Relaxed crystal structures

Mn3Pd5 (Cmmm), relaxed in PBE:
{"group": "Cmmm", "cell": {"a": 7.951, "b": 7.555, "c": 3.973}, "sites": [["Pd", "2a", 0, 0, 0], ["Mn", "2b", 0.5, 0, 0], ["Mn", "4h", 0.2386, 0, 0.5], ["Pd", "4e", 0.25, 0.25, 0], ["Pd", "4j", 0, 0.2651, 0.5]]}

Mn2PdPt (P4/mmm), relaxed in PBE:
{"group": "P4/mmm", "cell": {"a": 3.974, "c": 3.699}, "sites": [["Mn", "2e", 0, 0.5, 0.5], ["Pd", "1a", 0, 0, 0], ["Pt", "1c", 0.5, 0.5, 0]]}

Mn2NiPd (P4/mmm), relaxed in PBE:
{"group": "P4/mmm", "cell": {"a": 3.782, "c": 3.692}, "sites": [["Mn", "2e", 0, 0.5, 0.5], ["Pd", "1a", 0, 0, 0], ["Ni", "1c", 0.5, 0.5, 0]]}

Mn2IrPd (P4/mmm), relaxed in PBE:
{"group": "P4/mmm", "cell": {"a": 4.476, "c": 2.867}, "sites": [["Mn", "2e", 0, 0.5, 0.5], ["Pd", "1a", 0, 0, 0], ["Ir", "1c", 0.5, 0.5, 0]]}

Mn2IrPd (P4/mmm), relaxed in PBE:
{"group": "P4/mmm", "cell": {"a": 2.76, "c": 7.352}, "sites": [["Ir", "1a", 0, 0, 0], ["Pd", "1b", 0, 0, 0.5], ["Mn", "2h", 0.5, 0.5, 0.2433]]}

Mn5Ir4Pd (P4/mmm), relaxed in PBE:
{"group": "P4/mmm", "cell": {"a": 2.728, "c": 18.295}, "sites": [["Pd", "1a", 0, 0, 0], ["Mn", "2h", 0.5, 0.5, 0.1045], ["Ir", "2g", 0, 0, 0.2039], ["Mn", "2h", 0.5, 0.5, 0.3023], ["Ir", "2g", 0, 0, 0.401], ["Mn", "1d", 0.5, 0.5, 0.5]]}

Mn2PdSn (F-43m), relaxed in PBE:
{"group": "F-43m", "cell": {"a": 6.364}, "sites": [["Sn", "4a", 0, 0, 0], ["Mn", "4b", 0.5, 0.5, 0.5], ["Mn", "4c", 0.25, 0.25, 0.25], ["Pd", "4d", 0.75, 0.75, 0.75]]}

MnPdGa (P63/mmc), relaxed in PBE:
{"group": "P6_3/mmc", "cell": {"a": 4.359, "c": 5.402}, "sites": [["Mn", "2a", 0, 0, 0], ["Ga", "2c", "1/3", "2/3", 0.25], ["Pd", "2d", "1/3", "2/3", 0.75]]}
